Relaxed structures from a DFT study of interstitial N at the Σ9 (221)[1-10] symmetric tilt grain boundary in CsCl-type RuAl

They can include metastable forms and reference structures, such as a clean host or a free molecule. Learned potentials proposed many of the starting structures, and made any amorphous part.

A periodic cell (Al72NRu72), relaxed in r2SCAN with the first 21 atoms held:
145
Lattice="6.328 6.328 0 -6.328 6.328 0 0 0 24.4298" pbc="T T T"
Al 0 2.816 0
Ru -2.109 4.213 0
Ru 2.109 4.213 0
Al -4.219 5.723 0
Al 0 5.723 0
Al 4.219 5.723 0
Al -2.109 9.144 0
Al 2.109 9.144 0
Ru 0 10.541 0
Ru -4.219 7.875 1.265
Ru 0 7.875 1.265
Ru 4.219 7.875 1.265
Al -2.109 6.27 1.67
Al 2.109 6.27 1.67
Al 0 12.598 1.67
Al -2.109 6.27 22.76
Al 2.109 6.27 22.76
Al 0 12.598 22.76
Ru -4.219 7.875 23.165
Ru 0 7.875 23.165
Ru 4.219 7.875 23.165
Ru -4.218 4.904 2.183
Ru 0 4.902 2.183
Ru 4.22 4.903 2.183
Al -2.109 3.623 2.646
Al 2.111 3.62 2.64
Al 0.002 9.95 2.646
Ru -0.003 2.117 2.934
Ru -2.103 8.445 2.935
Ru 2.111 8.443 2.931
Al -4.218 7.006 3.671
Al -0.002 7.006 3.68
Al 4.222 7.006 3.679
Ru 2.11 5.638 4.136
Ru -2.109 5.632 4.159
Ru 0 11.96 4.159
Al 0.001 4.194 4.638
Al -2.11 10.521 4.638
Al 2.11 10.509 4.632
Ru -2.109 2.813 5.081
Ru 2.109 2.808 5.067
Ru -0.001 9.141 5.082
Al 0.003 1.442 5.548
Al -2.112 7.771 5.548
Al 2.109 7.767 5.541
Ru -4.219 6.307 6.087
Ru -0.005 6.332 6.107
Ru 4.223 6.332 6.106
Al 2.109 4.907 6.571
Al -2.102 4.876 6.653
Al -0.007 11.204 6.652
Ru 0.015 3.506 7.108
Ru -2.124 9.835 7.108
Ru 2.11 9.834 7.111
Al -4.218 8.406 7.531
Al -2.107 2.136 7.567
Al -0.003 8.465 7.568
Ru -0.013 0.684 8.05
Ru -2.097 7.011 8.049
Ru 2.109 7.014 8.04
Al -4.22 5.634 8.516
Al -0.008 5.636 8.547
Al 4.225 5.638 8.546
Ru 2.109 4.157 9.089
Ru -2.087 4.213 9.264
Ru -0.028 10.542 9.264
Al 0.007 2.7 9.558
Al -2.119 9.027 9.558
Al 2.107 9.06 9.551
Ru -4.22 7.706 9.995
Ru -0.012 7.756 10.038
Ru 4.228 7.757 10.038
Al 2.109 6.501 10.504
Al -0.015 0.036 10.551
Al -2.095 6.364 10.55
Ru -4.215 4.793 10.943
N 2.11 4.649 11.024
Ru 0.085 4.757 10.999
Ru 4.135 4.758 10.998
Al 0.003 9.845 12.048
Al -2.113 3.516 12.054
Ru -0.011 2.109 12.231
Al -4.22 6.948 12.206
Al -0.009 6.939 12.24
Al 4.225 6.94 12.239
Ru -2.1 8.437 12.231
Ru 2.108 8.436 12.235
Al 2.109 3.463 12.601
Ru -4.221 4.778 13.468
Ru -0.098 4.79 13.549
Ru 4.317 4.79 13.547
Al 0.025 0.08 13.9
Al -2.136 6.407 13.9
Al 2.109 6.394 13.937
Ru -4.219 7.746 14.412
Ru -0.008 7.76 14.431
Ru 4.226 7.761 14.431
Al 0.023 2.703 14.893
Al -2.133 9.031 14.893
Al 2.109 9.041 14.874
Ru -2.102 4.214 15.163
Ru 2.109 4.239 15.203
Ru -0.007 10.542 15.162
Al -4.218 5.636 15.896
Al 0.01 5.671 15.932
Al 4.208 5.67 15.931
Ru 0.008 0.691 16.398
Ru -2.117 7.019 16.398
Ru 2.11 7.042 16.411
Al -2.102 2.144 16.879
Al 2.109 2.144 16.871
Al -0.008 8.471 16.88
Ru 0.003 3.518 17.321
Ru -2.113 9.846 17.321
Ru 2.108 9.846 17.319
Al -2.107 4.881 17.781
Al 2.109 4.894 17.796
Al -0.003 11.21 17.782
Ru -4.219 6.33 18.327
Ru -0.003 6.336 18.344
Ru 4.221 6.337 18.343
Al 0.002 1.454 18.888
Al -2.112 7.782 18.888
Al 2.109 7.783 18.898
Ru 2.109 2.82 19.349
Ru -2.109 2.822 19.351
Ru 0 9.15 19.351
Al 0.001 4.195 19.794
Al -2.111 10.523 19.794
Al 2.109 10.525 19.793
Ru -2.11 5.639 20.273
Ru 2.108 5.641 20.277
Ru -0.001 11.968 20.273
Al -4.219 7.013 20.752
Al -0.002 7.016 20.76
Al 4.218 7.015 20.76
Ru 0.001 2.119 21.498
Ru -2.112 8.448 21.498
Ru 2.109 8.45 21.503
Al -2.109 3.626 21.786
Al 2.109 3.625 21.785
Al -0.002 9.954 21.786
Ru -4.219 4.907 22.244
Ru 0 4.907 22.245
Ru 4.218 4.907 22.246

A periodic cell (Al72NRu72), relaxed in r2SCAN with the first 21 atoms held:
145
Lattice="6.328 6.328 0 -6.328 6.328 0 0 0 24.4298" pbc="T T T"
Al 0 2.816 0
Ru -2.109 4.213 0
Ru 2.109 4.213 0
Al -4.219 5.723 0
Al 0 5.723 0
Al 4.219 5.723 0
Al -2.109 9.144 0
Al 2.109 9.144 0
Ru 0 10.541 0
Ru -4.219 7.875 1.265
Ru 0 7.875 1.265
Ru 4.219 7.875 1.265
Al -2.109 6.27 1.67
Al 2.109 6.27 1.67
Al 0 12.598 1.67
Al -2.109 6.27 22.76
Al 2.109 6.27 22.76
Al 0 12.598 22.76
Ru -4.219 7.875 23.165
Ru 0 7.875 23.165
Ru 4.219 7.875 23.165
Ru -4.216 4.907 2.186
Ru 0.003 4.907 2.186
Ru 4.221 4.907 2.185
Al -2.105 3.625 2.646
Al 2.113 3.625 2.646
Al 0.004 9.953 2.645
Ru 0.006 2.12 2.934
Ru -2.104 8.448 2.934
Ru 2.114 8.449 2.933
Al -4.214 7.013 3.676
Al 0.005 7.015 3.675
Al 4.224 7.014 3.675
Ru -2.105 5.641 4.157
Ru 2.114 5.642 4.155
Ru 0.004 11.968 4.158
Al 0.005 4.198 4.638
Al -2.105 10.526 4.638
Al 2.114 10.527 4.639
Ru -2.105 2.822 5.083
Ru 2.115 2.821 5.082
Ru 0.006 9.152 5.081
Al 0.006 1.453 5.546
Al -2.103 7.781 5.546
Al 2.115 7.78 5.544
Ru -4.213 6.338 6.099
Ru 0.005 6.337 6.095
Ru 4.228 6.337 6.098
Al -2.102 4.891 6.647
Al 2.116 4.892 6.635
Al 0.008 11.219 6.653
Ru 0.005 3.516 7.109
Ru -2.1 9.848 7.109
Ru 2.117 9.846 7.109
Al -2.1 2.14 7.563
Al 2.117 2.145 7.566
Al 0.007 8.471 7.558
Ru 0.012 0.706 8.047
Ru -2.104 7.031 8.04
Ru 2.121 7.028 8.036
Al -4.209 5.651 8.521
Al 0.006 5.659 8.513
Al 4.228 5.659 8.522
Ru -2.111 4.214 9.243
Ru 2.115 4.235 9.201
Ru 0.018 10.544 9.255
Al 2.12 9.024 9.548
Al 0.02 2.734 9.561
Al -2.111 9.052 9.55
Ru -4.209 7.755 10.035
Ru 0.009 7.758 10.013
Ru 4.239 7.767 10.033
Al 0.014 0.071 10.535
Al -2.102 6.389 10.523
Al 2.13 6.374 10.527
Ru -4.218 4.763 10.928
Ru -0.023 4.824 10.926
Ru 4.28 4.804 10.938
Al 2.178 3.505 11.796
Al -2.102 3.521 12.113
Ru 0.01 2.115 12.229
Al -4.178 6.868 12.199
Al 4.225 6.943 12.217
Al 0.017 6.951 12.203
Ru -2.092 8.432 12.207
Ru 2.118 8.451 12.219
Al 0.014 9.846 12.25
Ru -4.198 4.768 13.496
Ru -0.003 4.776 13.469
Ru 4.26 4.792 13.459
N 1.315 3.256 13.553
Al -0.009 0.018 13.899
Al -2.127 6.399 13.884
Al 2.139 6.386 13.906
Ru 0.002 7.712 14.403
Ru -4.242 7.785 14.371
Ru 4.226 7.754 14.41
Al -2.079 9.043 14.86
Al 2.1 9.018 14.882
Al -0.071 2.709 14.974
Ru -2.13 4.22 15.167
Ru 2.132 4.21 15.224
Ru 0.006 10.524 15.184
Al -4.239 5.637 15.911
Al -0.019 5.634 15.9
Al 4.228 5.638 15.891
Ru -0.005 0.682 16.393
Ru -2.135 7.021 16.363
Ru 2.108 6.991 16.388
Al -2.125 2.127 16.881
Al 2.101 2.117 16.885
Al -0.008 8.452 16.862
Ru -0.005 3.514 17.338
Ru -2.123 9.837 17.308
Ru 2.104 9.83 17.319
Al -2.121 4.886 17.772
Al 2.105 4.883 17.816
Al -0.008 11.196 17.782
Ru -4.228 6.321 18.337
Ru -0.012 6.324 18.326
Ru 4.221 6.323 18.33
Al -0.008 1.442 18.89
Al -2.116 7.77 18.872
Al 2.106 7.766 18.88
Ru -2.114 2.818 19.349
Ru -0.004 9.138 19.343
Ru 2.103 2.809 19.353
Al -0.003 4.195 19.802
Al -2.113 10.515 19.788
Al 2.104 10.513 19.793
Ru -2.115 5.635 20.27
Ru 2.108 5.636 20.28
Ru -0.003 11.96 20.274
Al -4.223 7.006 20.758
Al -0.004 7.007 20.75
Al 4.217 7.009 20.75
Ru -0.004 2.116 21.499
Ru -2.112 8.443 21.494
Ru 2.109 8.444 21.496
Al -2.112 3.624 21.785
Al 2.108 3.622 21.786
Al -0.002 9.948 21.781
Ru -4.22 4.902 22.246
Ru -0.002 4.904 22.247
Ru 4.218 4.903 22.244

A periodic cell (Al72NRu72), relaxed in r2SCAN with the first 21 atoms held:
145
Lattice="6.328 6.328 0 -6.328 6.328 0 0 0 24.4298" pbc="T T T"
Al 0 2.816 0
Ru -2.109 4.213 0
Ru 2.109 4.213 0
Al -4.219 5.723 0
Al 0 5.723 0
Al 4.219 5.723 0
Al -2.109 9.144 0
Al 2.109 9.144 0
Ru 0 10.541 0
Ru -4.219 7.875 1.265
Ru 0 7.875 1.265
Ru 4.219 7.875 1.265
Al -2.109 6.27 1.67
Al 2.109 6.27 1.67
Al 0 12.598 1.67
Al -2.109 6.27 22.76
Al 2.109 6.27 22.76
Al 0 12.598 22.76
Ru -4.219 7.875 23.165
Ru 0 7.875 23.165
Ru 4.219 7.875 23.165
Ru -4.222 4.904 2.181
Ru -0.003 4.904 2.177
Ru 4.216 4.904 2.18
Al -2.113 3.627 2.638
Al 2.106 3.625 2.636
Al -0.004 9.95 2.639
Ru -0.005 2.117 2.925
Ru -2.115 8.447 2.928
Ru 2.109 8.447 2.924
Al -4.226 7.008 3.669
Al -0.007 7.011 3.661
Al 4.213 7.008 3.669
Ru 2.104 5.638 4.147
Ru -0.008 11.961 4.149
Ru -2.119 5.638 4.151
Al -0.01 4.195 4.615
Al -2.118 10.517 4.629
Al 2.099 10.52 4.632
Ru -2.122 2.818 5.067
Ru 2.097 2.818 5.065
Ru -0.01 9.142 5.072
Al -0.011 1.443 5.526
Al -2.124 7.778 5.537
Al 2.1 7.778 5.528
Ru -4.233 6.323 6.088
Ru -0.013 6.334 6.07
Ru 4.211 6.326 6.087
Al -2.124 4.883 6.638
Al 2.103 4.888 6.627
Al -0.009 11.198 6.634
Ru -0.013 3.509 7.065
Ru -2.118 9.841 7.097
Ru 2.101 9.836 7.107
Al -2.112 2.128 7.537
Al 2.102 2.125 7.525
Al -0.016 8.464 7.552
Ru -0.015 0.675 8.016
Ru -2.123 7.019 8.023
Ru 2.108 7.042 8.013
Al -4.236 5.63 8.52
Al 0.019 5.654 8.454
Al 4.206 5.66 8.523
Ru -2.109 4.197 9.241
Ru 2.114 4.208 9.158
Ru -0.035 10.535 9.225
Al 0.02 2.697 9.459
Al -2.141 9.035 9.55
Al 2.066 9.042 9.57
Ru -4.261 7.725 9.976
Ru -0.028 7.719 10.004
Ru 4.217 7.795 10.023
Al -0.034 0.037 10.522
Al -2.193 6.422 10.514
Al 2.098 6.37 10.462
Ru -0.164 4.812 10.823
Ru 4.182 4.781 10.933
Ru -4.223 4.796 10.953
Al 0.013 9.84 12.018
N 0.915 3.909 12.086
Ru -0.061 2.212 12.185
Al -0.027 6.932 12.212
Al 4.132 6.902 12.198
Al -4.234 6.967 12.201
Ru -2.065 8.411 12.204
Ru 2.069 8.383 12.215
Al -2.237 3.513 12.345
Al 2.422 3.45 12.943
Ru -4.27 4.796 13.489
Ru -0.108 4.796 13.499
Ru 4.383 4.819 13.498
Al 0.021 0.11 13.906
Al -2.147 6.381 13.895
Al 2.145 6.333 13.962
Ru -4.202 7.727 14.428
Ru 0.007 7.714 14.423
Ru 4.251 7.783 14.38
Al 0.057 2.731 14.949
Al 2.122 9.023 14.861
Al -2.085 9.05 14.908
Ru -2.088 4.201 15.197
Ru 0.036 10.533 15.187
Ru 2.14 4.226 15.342
Al -4.189 5.626 15.926
Al 0.029 5.64 15.931
Al 4.24 5.661 15.915
Ru 0.023 0.688 16.4
Ru -2.092 7.02 16.402
Ru 2.134 7.032 16.413
Al -2.083 2.132 16.875
Al -4.198 8.452 16.899
Al 0.014 8.462 16.875
Ru -2.089 9.844 17.345
Ru 2.127 9.834 17.332
Ru 0.015 3.51 17.358
Al -2.094 4.882 17.791
Al 2.126 4.899 17.838
Al 0.018 11.205 17.79
Ru -4.206 6.324 18.348
Ru 0.007 6.333 18.346
Ru 4.24 6.332 18.344
Al 0.014 1.445 18.897
Al -2.099 7.775 18.891
Al 2.121 7.771 18.9
Ru -2.102 2.815 19.357
Ru 2.122 2.813 19.367
Ru 0.014 9.143 19.358
Al 0.009 4.194 19.809
Al -2.098 10.52 19.805
Al 2.119 10.519 19.801
Ru -2.102 5.635 20.279
Ru 2.119 5.638 20.291
Ru 0.009 11.961 20.279
Al -4.211 7.006 20.763
Al 0.006 7.009 20.761
Al 4.229 7.009 20.761
Ru 0.006 2.118 21.502
Ru -2.103 8.445 21.501
Ru 2.116 8.446 21.505
Al -2.104 3.624 21.79
Al 2.115 3.624 21.794
Al 0.005 9.951 21.79
Ru -4.214 4.903 22.249
Ru 0.003 4.903 22.251
Ru 4.224 4.903 22.251

A periodic cell (Al72NRu72), relaxed in r2SCAN with the first 21 atoms held:
145
Lattice="6.328 6.328 0 -6.328 6.328 0 0 0 24.4298" pbc="T T T"
Al 0 2.816 0
Ru -2.109 4.213 0
Ru 2.109 4.213 0
Al -4.219 5.723 0
Al 0 5.723 0
Al 4.219 5.723 0
Al -2.109 9.144 0
Al 2.109 9.144 0
Ru 0 10.541 0
Ru -4.219 7.875 1.265
Ru 0 7.875 1.265
Ru 4.219 7.875 1.265
Al -2.109 6.27 1.67
Al 2.109 6.27 1.67
Al 0 12.598 1.67
Al -2.109 6.27 22.76
Al 2.109 6.27 22.76
Al 0 12.598 22.76
Ru -4.219 7.875 23.165
Ru 0 7.875 23.165
Ru 4.219 7.875 23.165
Ru -4.218 4.909 2.185
Ru -0.002 4.91 2.18
Ru 4.222 4.91 2.18
Al -2.109 3.628 2.644
Al 2.111 3.627 2.633
Al 0.002 9.956 2.644
Ru -0.003 2.124 2.929
Ru -2.103 8.452 2.93
Ru 2.111 8.453 2.926
Al -4.218 7.013 3.671
Al -0.005 7.02 3.684
Al 4.225 7.02 3.684
Ru 2.109 5.66 4.117
Ru -2.112 5.645 4.154
Ru 0.003 11.973 4.154
Al 0 4.215 4.623
Al -2.109 10.543 4.623
Al 2.109 10.531 4.642
Ru -2.113 2.833 5.081
Ru 2.109 2.821 5.054
Ru 0.003 9.161 5.081
Al 0.003 1.458 5.548
Al -2.113 7.786 5.547
Al 2.109 7.786 5.544
Ru -4.219 6.341 6.096
Ru -0.018 6.354 6.11
Ru 4.236 6.354 6.109
Al 2.109 4.941 6.502
Al -2.115 4.906 6.651
Al 0.005 11.234 6.651
Ru 0.004 3.541 7.072
Ru -2.113 9.869 7.072
Ru 2.109 9.863 7.122
Al 2.109 2.127 7.537
Al -2.116 2.152 7.569
Al 0.006 8.481 7.569
Ru 2.109 7.023 8.024
Ru 0.01 0.717 8.066
Ru -2.121 7.044 8.064
Al -4.22 5.693 8.538
Al -0.026 5.641 8.563
Al 4.243 5.642 8.563
Ru 2.109 4.245 9.01
Ru -2.109 4.249 9.247
Ru -0.003 10.577 9.247
Al -0.107 2.739 9.476
Al -2.004 9.066 9.476
Al 2.107 9.059 9.558
Ru 0.004 7.735 10.052
Ru 4.213 7.737 10.052
Ru -4.22 8.039 10.153
Al 0.025 0.077 10.539
Al -2.136 6.407 10.537
Al 2.109 6.436 10.48
N 2.108 3.761 10.882
Ru 0.23 4.674 11.002
Ru 3.989 4.674 11.003
Ru -4.216 4.813 10.952
Al -2.082 3.513 11.969
Al -0.029 9.842 11.962
Al -4.22 6.893 12.241
Al 0.019 6.879 12.234
Al 4.197 6.88 12.234
Ru 2.107 8.454 12.226
Ru -0.037 2.06 12.263
Ru -2.074 8.387 12.263
Al 2.109 3.405 12.828
Ru -4.221 4.727 13.501
Ru -0.078 4.759 13.537
Ru 4.295 4.76 13.536
Al 0.011 0.032 13.909
Al 2.109 6.333 13.939
Al -2.123 6.359 13.91
Ru -4.219 7.701 14.441
Ru -0.003 7.717 14.432
Ru 4.22 7.718 14.431
Al 0.016 2.682 14.904
Al -2.126 9.011 14.904
Al 2.109 8.987 14.888
Ru -2.12 4.173 15.177
Ru 0.01 10.501 15.178
Ru 2.109 4.208 15.284
Al -4.219 5.6 15.918
Al 0.001 5.631 15.933
Al 4.217 5.63 15.932
Ru 0.004 0.663 16.406
Ru -2.114 6.991 16.406
Ru 2.109 7.003 16.421
Al -2.105 2.113 16.884
Al 2.109 2.115 16.892
Al -0.006 8.44 16.884
Ru -0.002 3.49 17.335
Ru -2.11 9.818 17.335
Ru 2.108 9.815 17.332
Al -2.109 4.856 17.788
Al 2.109 4.869 17.823
Al -0.002 11.184 17.789
Ru -4.219 6.307 18.338
Ru -0.005 6.313 18.349
Ru 4.223 6.314 18.348
Al 0.001 1.434 18.896
Al -2.111 7.762 18.895
Al 2.109 7.76 18.904
Ru -2.111 2.803 19.358
Ru 2.109 2.799 19.363
Ru 0.001 9.13 19.358
Al 0 4.178 19.802
Al -2.11 10.506 19.802
Al 2.108 10.508 19.801
Ru -2.11 5.625 20.276
Ru 2.108 5.626 20.286
Ru -0.002 11.953 20.277
Al -4.22 6.996 20.76
Al -0.002 7.001 20.764
Al 4.219 7.001 20.764
Ru 0 2.112 21.502
Ru -2.111 8.439 21.501
Ru 2.108 8.442 21.504
Al -2.11 3.62 21.789
Al 2.109 3.619 21.792
Al -0.002 9.948 21.789
Ru -4.219 4.9 22.249
Ru -0.001 4.899 22.25
Ru 4.219 4.899 22.25

A periodic cell (Al72NRu72), relaxed in r2SCAN with the first 21 atoms held:
145
Lattice="6.328 6.328 0 -6.328 6.328 0 0 0 24.4298" pbc="T T T"
Al 0 2.816 0
Ru -2.109 4.213 0
Ru 2.109 4.213 0
Al -4.219 5.723 0
Al 0 5.723 0
Al 4.219 5.723 0
Al -2.109 9.144 0
Al 2.109 9.144 0
Ru 0 10.541 0
Ru -4.219 7.875 1.265
Ru 0 7.875 1.265
Ru 4.219 7.875 1.265
Al -2.109 6.27 1.67
Al 2.109 6.27 1.67
Al 0 12.598 1.67
Al -2.109 6.27 22.76
Al 2.109 6.27 22.76
Al 0 12.598 22.76
Ru -4.219 7.875 23.165
Ru 0 7.875 23.165
Ru 4.219 7.875 23.165
Ru -4.218 4.907 2.184
Ru -0.001 4.905 2.184
Ru 4.219 4.905 2.184
Al -2.109 3.624 2.644
Al 2.109 3.623 2.644
Al 0.001 9.952 2.645
Ru -0.001 2.118 2.933
Ru -2.108 8.446 2.932
Ru 2.11 8.447 2.931
Al -4.22 7.01 3.676
Al -0.001 7.011 3.674
Al 4.219 7.011 3.675
Ru 2.108 5.64 4.148
Ru -2.111 5.637 4.157
Ru -0.001 11.964 4.157
Al -0.001 4.194 4.636
Al -2.111 10.521 4.635
Al 2.109 10.521 4.635
Ru -2.111 2.818 5.079
Ru 2.106 2.816 5.077
Ru 0.003 9.145 5.08
Al 0 1.446 5.549
Al -2.113 7.775 5.543
Al 2.109 7.77 5.549
Ru -4.22 6.323 6.1
Ru -0.007 6.334 6.094
Ru 4.223 6.331 6.096
Al 2.106 4.895 6.615
Al -0.002 11.21 6.646
Al -2.109 4.883 6.653
Ru -0.007 3.51 7.103
Ru -2.11 9.837 7.103
Ru 2.114 9.842 7.108
Al 2.104 2.124 7.549
Al -2.11 2.137 7.555
Al 0 8.466 7.561
Ru -2.109 7.026 8.044
Ru 2.106 7.028 8.045
Ru -0.006 0.685 8.053
Al -4.215 5.646 8.53
Al 4.203 5.65 8.517
Al 0.002 5.658 8.514
Ru 2.088 4.215 9.13
Ru -2.1 4.216 9.268
Ru -0.007 10.55 9.254
Al 0.017 2.715 9.547
Al -2.124 9.054 9.543
Al 2.109 9.039 9.557
Ru -4.222 7.759 10.026
Ru 0.003 7.757 10.027
Ru 4.216 7.758 10.017
Al -2.137 6.415 10.533
Al 0.008 0.067 10.552
Al 2.093 6.334 10.55
Ru -4.217 4.786 10.945
Ru -0.102 4.793 10.926
Ru 4.276 4.787 10.91
Al 2.088 3.492 11.811
Ru 0.001 2.147 12.219
N 2.677 5.332 12.232
Al -4.221 6.939 12.227
Al -0.058 6.959 12.216
Al 4.21 6.961 12.21
Ru -2.123 8.473 12.22
Ru 2.08 8.519 12.214
Al -0.039 9.918 12.241
Al -2.116 3.536 12.37
Ru -4.244 4.797 13.494
Ru 0.026 4.79 13.488
Ru 4.226 4.77 13.526
Al -0.006 0.062 13.883
Al -2.113 6.384 13.908
Al 2.108 6.37 13.883
Ru -4.216 7.775 14.422
Ru 0.008 7.765 14.403
Ru 4.218 7.758 14.404
Al -0.001 2.717 14.88
Al -2.105 9.045 14.893
Al 2.122 9.051 14.88
Ru -2.092 4.223 15.186
Ru 0 10.552 15.19
Ru 2.087 4.199 15.264
Al 4.21 5.643 15.911
Al -4.205 5.658 15.903
Al -0.001 5.652 15.904
Ru -0.005 0.686 16.38
Ru -2.101 7.028 16.395
Ru 2.11 7.026 16.384
Al -2.109 2.139 16.871
Al 2.107 2.123 16.891
Al 0.007 8.467 16.871
Ru -0.004 3.511 17.328
Ru -2.105 9.839 17.334
Ru 2.117 9.843 17.322
Al -2.107 4.884 17.782
Al 2.108 4.888 17.796
Al 0.004 11.211 17.788
Ru -4.217 6.324 18.334
Ru 0 6.331 18.332
Ru 4.222 6.329 18.33
Al 0.003 1.445 18.883
Al -2.109 7.774 18.891
Al 2.112 7.772 18.879
Ru -2.106 2.814 19.349
Ru 2.11 2.818 19.355
Ru 0.004 9.143 19.35
Al 0 4.193 19.795
Al -2.107 10.522 19.797
Al 2.112 10.518 19.796
Ru -2.109 5.635 20.274
Ru 2.11 5.638 20.276
Ru 0.002 11.963 20.274
Al -4.218 7.01 20.756
Al 0 7.01 20.754
Al 4.22 7.009 20.754
Ru -0.001 2.118 21.497
Ru -2.108 8.446 21.5
Ru 2.109 8.444 21.496
Al -2.109 3.623 21.784
Al 2.109 3.624 21.788
Al 0.002 9.951 21.785
Ru -4.218 4.905 22.246
Ru 0 4.905 22.246
Ru 4.219 4.904 22.246

A periodic cell (Al72NRu72), relaxed in r2SCAN with the first 21 atoms held:
145
Lattice="6.328 6.328 0 -6.328 6.328 0 0 0 24.4298" pbc="T T T"
Al 0 2.816 0
Ru -2.109 4.213 0
Ru 2.109 4.213 0
Al -4.219 5.723 0
Al 0 5.723 0
Al 4.219 5.723 0
Al -2.109 9.144 0
Al 2.109 9.144 0
Ru 0 10.541 0
Ru -4.219 7.875 1.265
Ru 0 7.875 1.265
Ru 4.219 7.875 1.265
Al -2.109 6.27 1.67
Al 2.109 6.27 1.67
Al 0 12.598 1.67
Al -2.109 6.27 22.76
Al 2.109 6.27 22.76
Al 0 12.598 22.76
Ru -4.219 7.875 23.165
Ru 0 7.875 23.165
Ru 4.219 7.875 23.165
Ru -4.221 4.902 2.184
Ru -0.002 4.904 2.183
Ru 4.218 4.903 2.186
Al -2.112 3.623 2.645
Al 2.108 3.622 2.644
Al -0.002 9.948 2.648
Ru -0.004 2.117 2.932
Ru -2.111 8.443 2.935
Ru 2.108 8.443 2.934
Al -4.224 7.005 3.672
Al -0.005 7.006 3.681
Al 4.217 7.008 3.679
Ru 2.107 5.636 4.149
Ru -2.117 5.636 4.159
Ru -0.004 11.959 4.156
Al -0.006 4.195 4.628
Al -2.115 10.515 4.643
Al 2.102 10.513 4.638
Ru -2.117 2.817 5.08
Ru 2.1 2.809 5.076
Ru -0.007 9.138 5.087
Al -0.011 1.441 5.541
Al -2.118 7.769 5.558
Al 2.103 7.765 5.55
Ru -4.231 6.321 6.093
Ru -0.015 6.322 6.105
Ru 4.218 6.322 6.099
Al 2.102 4.882 6.613
Al -0.011 11.195 6.649
Al -2.124 4.884 6.657
Ru -0.008 3.511 7.092
Ru -2.126 9.834 7.123
Ru 2.101 9.828 7.112
Al 2.097 2.116 7.545
Al 4.199 8.453 7.549
Al -0.011 8.45 7.567
Ru -0.008 0.68 8.039
Ru 2.103 6.988 8.043
Ru -2.139 7.018 8.067
Al -4.243 5.635 8.52
Al -0.024 5.631 8.531
Al 4.223 5.636 8.538
Ru 2.127 4.207 9.205
Ru 0.001 10.521 9.247
Ru -2.136 4.216 9.261
Al -0.077 2.709 9.456
Al 2.095 9.015 9.548
Al -2.085 9.041 9.57
Ru -0.003 7.709 10.027
Ru 4.221 7.751 10.019
Ru -4.246 7.782 10.058
Al -0.013 0.016 10.533
Al -2.13 6.395 10.546
Al 2.134 6.383 10.525
N 1.309 3.252 10.875
Ru -4.201 4.766 10.935
Ru -0.006 4.775 10.965
Ru 4.258 4.791 10.97
Ru 0.005 2.115 12.201
Al -4.182 6.868 12.23
Al 4.219 6.943 12.212
Al 0.012 6.952 12.228
Ru -2.097 8.431 12.222
Ru 2.113 8.451 12.211
Al 0.009 9.845 12.187
Al -2.108 3.521 12.322
Al 2.173 3.506 12.636
Ru -4.227 4.764 13.502
Ru -0.032 4.825 13.506
Ru 4.272 4.805 13.492
Al 0.008 0.072 13.895
Al -2.108 6.39 13.908
Al 2.124 6.376 13.904
Ru -4.215 7.756 14.393
Ru 0.004 7.76 14.417
Ru 4.234 7.769 14.397
Al 0.016 2.735 14.87
Al 2.117 9.026 14.882
Al -2.116 9.054 14.879
Ru -2.115 4.216 15.188
Ru 2.11 4.237 15.229
Ru 0.014 10.546 15.175
Al -4.213 5.652 15.909
Al 0.002 5.661 15.918
Al 4.223 5.66 15.907
Ru 0.008 0.707 16.384
Ru -2.109 7.034 16.391
Ru 2.117 7.031 16.395
Al -2.104 2.143 16.867
Al 2.111 2.147 16.864
Al 0.003 8.473 16.872
Ru 0 3.519 17.323
Ru -2.106 9.85 17.322
Ru 2.112 9.847 17.323
Al -2.107 4.892 17.782
Al 2.111 4.893 17.794
Al 0.004 11.22 17.777
Ru -4.217 6.339 18.331
Ru 0.001 6.339 18.336
Ru 4.224 6.338 18.332
Al 0.002 1.454 18.884
Al -2.107 7.782 18.885
Al 2.111 7.781 18.887
Ru -2.108 2.822 19.347
Ru 2.112 2.821 19.348
Ru 0.003 9.151 19.349
Al 0.001 4.198 19.792
Al -2.107 10.526 19.792
Al 2.111 10.527 19.792
Ru -2.109 5.641 20.272
Ru 2.111 5.641 20.274
Ru 0.001 11.968 20.271
Al -4.218 7.014 20.754
Al 0.001 7.016 20.755
Al 4.22 7.015 20.754
Ru 0.001 2.12 21.496
Ru -2.109 8.448 21.497
Ru 2.111 8.449 21.497
Al -2.109 3.625 21.783
Al 2.11 3.625 21.784
Al 0.001 9.953 21.784
Ru -4.218 4.907 22.244
Ru 0.001 4.907 22.244
Ru 4.219 4.907 22.245
